Relaxed structures: P-3m1 Rb2PtC2(10-10) on Fm-3m MgS(100)

5 cells of Rb2PtC2(10-10) on 10 of MgS(100), with [2-423] along [01-2]; the film is strained by −0.2% and −3.2% in the plane and +2.1% along its normal. The learned potential PET-MAD placed the film on the substrate, for up to three pairs of terminations. DFT then relaxed up to 6 Å on each side of the interface, with the rest of the substrate held and the rest of the film rigid, and the same atoms of each slab alone.

The interface (50 C, 70 Mg, 25 Pt, 50 Rb and 70 S atoms), relaxed in r2SCAN+rVV10:
265
Lattice="3.6629 10.9889 0 -10.9889 3.6629 0 0 0 56" pbc="T T F"
S -1.833 1.828 7.545
S -9.159 5.491 7.545
S -5.496 5.491 7.545
S -1.833 5.491 7.545
S 1.83 5.491 7.545
S -5.496 9.153 7.545
S -1.833 9.154 7.545
S 1.83 9.153 7.545
S -5.496 12.816 7.545
S -1.833 12.816 7.545
Mg -7.329 3.662 7.728
Mg -3.666 3.662 7.728
Mg -0.003 3.662 7.728
Mg -7.329 7.325 7.728
Mg -3.666 7.325 7.728
Mg -0.003 7.325 7.728
Mg -7.329 10.988 7.728
Mg -3.666 10.988 7.728
Mg -0.003 10.988 7.728
Mg 3.66 10.988 7.728
Mg -5.495 1.831 10.156
Mg -1.832 1.831 10.156
S -7.327 3.66 10.236
S -3.664 3.66 10.236
S -0.001 3.66 10.236
Mg -9.158 5.494 10.156
Mg -5.495 5.494 10.156
Mg -1.832 5.494 10.156
Mg 1.831 5.493 10.156
S -7.327 7.323 10.236
S -3.664 7.323 10.236
S -0.001 7.323 10.236
Mg -5.495 9.156 10.156
Mg -1.832 9.156 10.156
Mg 1.831 9.156 10.156
S -7.327 10.986 10.236
S -3.664 10.986 10.236
S -0.001 10.986 10.236
S 3.662 10.986 10.236
Mg -5.495 12.819 10.156
Mg 0 0 12.8
S -5.494 1.832 12.8
S -1.831 1.831 12.8
Mg -7.326 3.663 12.8
Mg -3.663 3.663 12.8
Mg 0 3.663 12.8
S -9.157 5.494 12.8
S -5.494 5.494 12.8
S -1.832 5.494 12.8
S 1.831 5.494 12.8
Mg -7.326 7.326 12.8
Mg -3.663 7.326 12.8
Mg 0 7.326 12.8
S -5.494 9.157 12.8
S -1.831 9.157 12.8
S 1.831 9.157 12.8
Mg -7.326 10.989 12.8
Mg -3.663 10.989 12.8
Mg 0 10.989 12.8
S -5.494 12.82 12.8
S 0 0 15.39
Mg -5.494 1.831 15.39
Mg -1.831 1.831 15.39
S -7.326 3.663 15.39
S -3.663 3.663 15.39
S 0 3.663 15.39
Mg -9.157 5.494 15.39
Mg -5.494 5.494 15.39
Mg -1.832 5.494 15.39
Mg 1.832 5.494 15.39
S -7.326 7.326 15.39
S -3.663 7.326 15.39
S 0 7.326 15.39
Mg -5.494 9.157 15.39
Mg -1.831 9.157 15.39
Mg 1.831 9.157 15.39
S -7.326 10.989 15.39
S -3.663 10.989 15.39
S 0 10.989 15.39
Mg -5.494 12.82 15.39
Mg 0 0 17.98
S -5.494 1.831 17.98
S -1.831 1.831 17.98
Mg -7.326 3.663 17.98
Mg -3.663 3.663 17.98
Mg 0 3.663 17.98
S -9.157 5.494 17.98
S -5.494 5.494 17.98
S -1.832 5.494 17.98
S 1.832 5.494 17.98
Mg -7.326 7.326 17.98
Mg -3.663 7.326 17.98
Mg 0 7.326 17.98
S -5.494 9.157 17.98
S -1.831 9.157 17.98
S 1.831 9.157 17.98
Mg -7.326 10.989 17.98
Mg -3.663 10.989 17.98
Mg 0 10.989 17.98
S -5.494 12.82 17.98
S -7.329 7.323 20.522
S -3.66 7.322 20.546
S -7.321 10.995 20.544
S 0.001 0.001 20.585
Mg -1.837 1.83 20.636
S -7.33 3.66 20.575
S -3.666 3.662 20.584
S -0.005 3.664 20.559
Mg -9.165 5.492 20.623
Mg -5.496 5.485 20.619
Mg -1.834 5.492 20.627
Mg 1.828 5.5 20.608
S 0.001 7.329 20.558
Mg -5.488 9.159 20.606
Mg -1.825 9.161 20.63
Mg 1.832 9.166 20.631
S -3.658 10.99 20.572
S 0.001 10.989 20.598
Mg -5.49 12.823 20.634
Mg -1.828 12.818 20.64
Mg -7.331 7.343 22.979
Mg -3.687 7.317 23.03
Mg -7.303 10.963 23.025
Mg -10.973 3.669 23.116
Mg -7.345 3.681 23.093
Mg -3.681 3.688 23.119
Mg 0.014 3.695 23.061
Mg 0.019 7.315 23.059
Mg -3.674 10.954 23.088
S -5.501 9.139 23.224
S -9.14 9.162 23.228
Mg 0.004 10.976 23.155
S -1.827 1.845 23.269
S -9.155 5.522 23.264
S -5.517 5.512 23.25
S -1.832 5.507 23.269
S -1.835 9.135 23.269
S 1.848 9.142 23.268
S -5.492 12.807 23.288
S -1.841 12.82 23.282
Rb -1.438 2.48 26.622
Rb -7.318 6.853 26.55
Rb -2.154 7.608 26.568
Rb -8.049 12.003 26.575
Rb -2.926 12.736 26.602
C -10.593 3.782 28.024
Pt -8.658 4.068 28.046
C -5.466 4.522 28.033
Pt -3.53 4.799 28.049
C -6.197 9.639 28.026
Pt -4.26 9.918 28.038
C -1.07 10.379 28.025
Pt 0.866 10.652 28.028
C -6.719 4.349 28.082
C -1.592 5.083 28.096
C -0.339 5.258 28.054
Pt 1.599 5.525 28.056
C -7.449 9.457 28.076
C -2.322 10.197 28.076
C 2.807 10.924 28.065
Rb -4.54 2.034 29.685
Rb 0.596 2.768 29.693
Rb -5.28 7.164 29.683
Rb -0.149 7.899 29.691
Rb -6.009 12.286 29.682
Rb -7.192 4.275 31.185
Rb -2.068 5.008 31.189
Rb -7.929 9.403 31.184
Rb -2.805 10.134 31.182
Rb 2.328 10.868 31.179
C -5.159 1.971 32.777
Pt -3.213 2.237 32.785
C -1.268 2.5 32.793
C -0.031 2.704 32.777
Pt -9.074 6.633 32.785
C -7.128 6.896 32.793
C -5.891 7.099 32.777
Pt -3.946 7.365 32.785
C -2 7.628 32.793
C -0.763 7.832 32.777
Pt 1.182 8.098 32.785
C -7.861 12.024 32.793
C -6.624 12.227 32.777
Pt -4.678 12.493 32.785
C -2.733 12.757 32.793
Rb -10.137 3.866 34.393
Rb -5.009 4.599 34.393
Rb 0.119 5.331 34.393
Rb -5.742 9.727 34.393
Rb -0.613 10.459 34.393
Rb -1.791 2.434 35.912
Rb -7.651 6.83 35.912
Rb -2.523 7.562 35.912
Rb 2.605 8.295 35.912
Rb -3.256 12.691 35.912
C -10.653 3.803 37.511
Pt -8.708 4.069 37.519
C -6.762 4.332 37.527
C -5.525 4.535 37.511
Pt -3.579 4.801 37.519
C -1.634 5.064 37.527
C -0.397 5.268 37.511
Pt 1.549 5.534 37.519
C -7.495 9.46 37.527
C -6.258 9.663 37.511
Pt -4.312 9.929 37.519
C -2.367 10.193 37.527
C -1.129 10.396 37.511
Pt 0.816 10.662 37.519
C 2.761 10.925 37.527
Rb -4.643 2.034 39.127
Rb 0.485 2.767 39.127
Rb -5.375 7.163 39.127
Rb -0.247 7.895 39.127
Rb -6.108 12.291 39.127
Rb -7.285 4.266 40.646
Rb -2.157 4.998 40.646
Rb -8.018 9.394 40.646
Rb -2.89 10.127 40.646
Rb 2.239 10.859 40.646
C -5.159 1.971 42.245
C -0.031 2.704 42.245
C -5.891 7.099 42.245
C -0.763 7.832 42.245
C -6.624 12.227 42.245
Pt -3.213 2.237 42.253
C -1.268 2.5 42.262
Pt -9.074 6.633 42.253
C -7.128 6.896 42.262
Pt -3.946 7.365 42.253
C -2 7.628 42.262
Pt 1.182 8.098 42.253
C -7.861 12.024 42.262
Pt -4.678 12.493 42.253
C -2.733 12.757 42.262
Rb -10.209 3.865 43.846
Rb -5.081 4.597 43.846
Rb 0.047 5.33 43.846
Rb -5.814 9.725 43.846
Rb -0.686 10.458 43.846
Rb -1.897 2.438 45.316
Rb -7.758 6.834 45.316
Rb -2.629 7.567 45.316
Rb 2.499 8.299 45.316
Rb -3.362 12.695 45.316
C -10.62 3.815 46.901
C -6.741 4.365 46.935
C -5.492 4.548 46.901
C -1.613 5.097 46.935
C -0.364 5.28 46.901
C -7.474 9.493 46.935
C -6.224 9.676 46.901
C -2.346 10.225 46.935
C -1.096 10.408 46.901
C 2.782 10.958 46.935
Pt -8.679 4.088 46.955
Pt -3.551 4.821 46.955
Pt 1.577 5.554 46.955
Pt -4.284 9.949 46.955
Pt 0.845 10.682 46.955
Rb -5.045 1.997 48.423
Rb 0.083 2.73 48.423
Rb -5.777 7.125 48.423
Rb -0.649 7.858 48.423
Rb -6.51 12.254 48.423

The strained slab of P-3m1 Rb2PtC2(10-10) alone (50 C, 25 Pt and 50 Rb atoms), relaxed in r2SCAN+rVV10:
125
Lattice="3.6629 10.9889 0 -10.9889 3.6629 0 0 0 35.84" pbc="T T F"
Rb -1.471 2.478 7.009
Rb -7.329 6.873 7.008
Rb -2.203 7.606 7.007
Rb -8.062 12.002 7.009
Rb -2.935 12.735 7.007
C -10.687 3.777 8.456
Pt -8.748 4.054 8.47
C -6.811 4.33 8.496
C -5.559 4.511 8.455
Pt -3.62 4.789 8.469
C -1.683 5.064 8.496
C -0.431 5.243 8.455
Pt 1.508 5.52 8.469
C -7.543 9.458 8.496
C -6.291 9.638 8.454
Pt -4.353 9.916 8.468
C -2.416 10.192 8.495
C -1.163 10.372 8.455
Pt 0.775 10.649 8.47
C 2.713 10.924 8.497
Rb -4.585 2.034 10.116
Rb 0.544 2.766 10.116
Rb -5.317 7.162 10.117
Rb -0.189 7.894 10.116
Rb -6.048 12.289 10.116
Rb -7.24 4.272 11.592
Rb -2.111 5.004 11.592
Rb -7.973 9.4 11.592
Rb -2.841 10.133 11.591
Rb 2.285 10.865 11.592
C -5.186 1.97 13.18
Pt -3.24 2.236 13.188
C -1.295 2.499 13.196
C -0.058 2.703 13.18
Pt -9.101 6.632 13.188
C -7.156 6.895 13.196
C -5.918 7.098 13.18
Pt -3.973 7.365 13.188
C -2.027 7.628 13.196
C -0.79 7.831 13.18
Pt 1.155 8.097 13.188
C -7.888 12.023 13.196
C -6.651 12.226 13.18
Pt -4.705 12.493 13.188
C -2.76 12.756 13.196
Rb -10.164 3.865 14.795
Rb -5.036 4.598 14.795
Rb 0.092 5.33 14.795
Rb -5.769 9.726 14.795
Rb -0.64 10.459 14.795
Rb -1.818 2.434 16.315
Rb -7.678 6.829 16.315
Rb -2.55 7.562 16.315
Rb 2.578 8.294 16.315
Rb -3.283 12.69 16.315
C -10.68 3.802 17.914
Pt -8.735 4.068 17.922
C -6.789 4.331 17.93
C -5.552 4.534 17.914
Pt -3.606 4.8 17.922
C -1.661 5.064 17.93
C -0.424 5.267 17.914
Pt 1.522 5.533 17.922
C -7.522 9.459 17.93
C -6.285 9.663 17.914
Pt -4.339 9.928 17.922
C -2.394 10.192 17.93
C -1.157 10.395 17.914
Pt 0.789 10.661 17.922
C 2.734 10.924 17.93
Rb -4.67 2.034 19.53
Rb 0.458 2.766 19.53
Rb -5.402 7.162 19.53
Rb -0.274 7.894 19.53
Rb -6.135 12.29 19.53
Rb -7.312 4.265 21.049
Rb -2.184 4.998 21.049
Rb -8.045 9.393 21.049
Rb -2.917 10.126 21.049
Rb 2.212 10.858 21.049
C -5.186 1.97 22.648
C -0.058 2.703 22.648
C -5.918 7.098 22.648
C -0.79 7.831 22.648
C -6.651 12.226 22.648
Pt -3.24 2.236 22.656
C -1.295 2.499 22.664
Pt -9.101 6.632 22.656
C -7.156 6.895 22.664
Pt -3.973 7.365 22.656
C -2.027 7.628 22.664
Pt 1.155 8.097 22.656
C -7.888 12.023 22.664
Pt -4.705 12.493 22.656
C -2.76 12.756 22.664
Rb -10.236 3.864 24.248
Rb -5.108 4.596 24.248
Rb 0.02 5.329 24.248
Rb -5.841 9.725 24.248
Rb -0.713 10.457 24.248
Rb -1.924 2.438 25.718
Rb -7.785 6.833 25.718
Rb -2.656 7.566 25.718
Rb 2.472 8.298 25.718
Rb -3.389 12.694 25.718
C -10.647 3.814 27.304
C -6.769 4.364 27.338
C -5.519 4.547 27.304
C -1.64 5.096 27.338
C -0.391 5.279 27.304
C -7.501 9.492 27.338
C -6.251 9.675 27.304
C -2.373 10.224 27.338
C -1.123 10.407 27.304
C 2.755 10.957 27.338
Pt -8.706 4.088 27.358
Pt -3.578 4.82 27.358
Pt 1.55 5.553 27.358
Pt -4.311 9.948 27.358
Pt 0.817 10.681 27.358
Rb -5.072 1.997 28.826
Rb 0.056 2.729 28.826
Rb -5.804 7.125 28.826
Rb -0.676 7.857 28.826
Rb -6.537 12.253 28.826
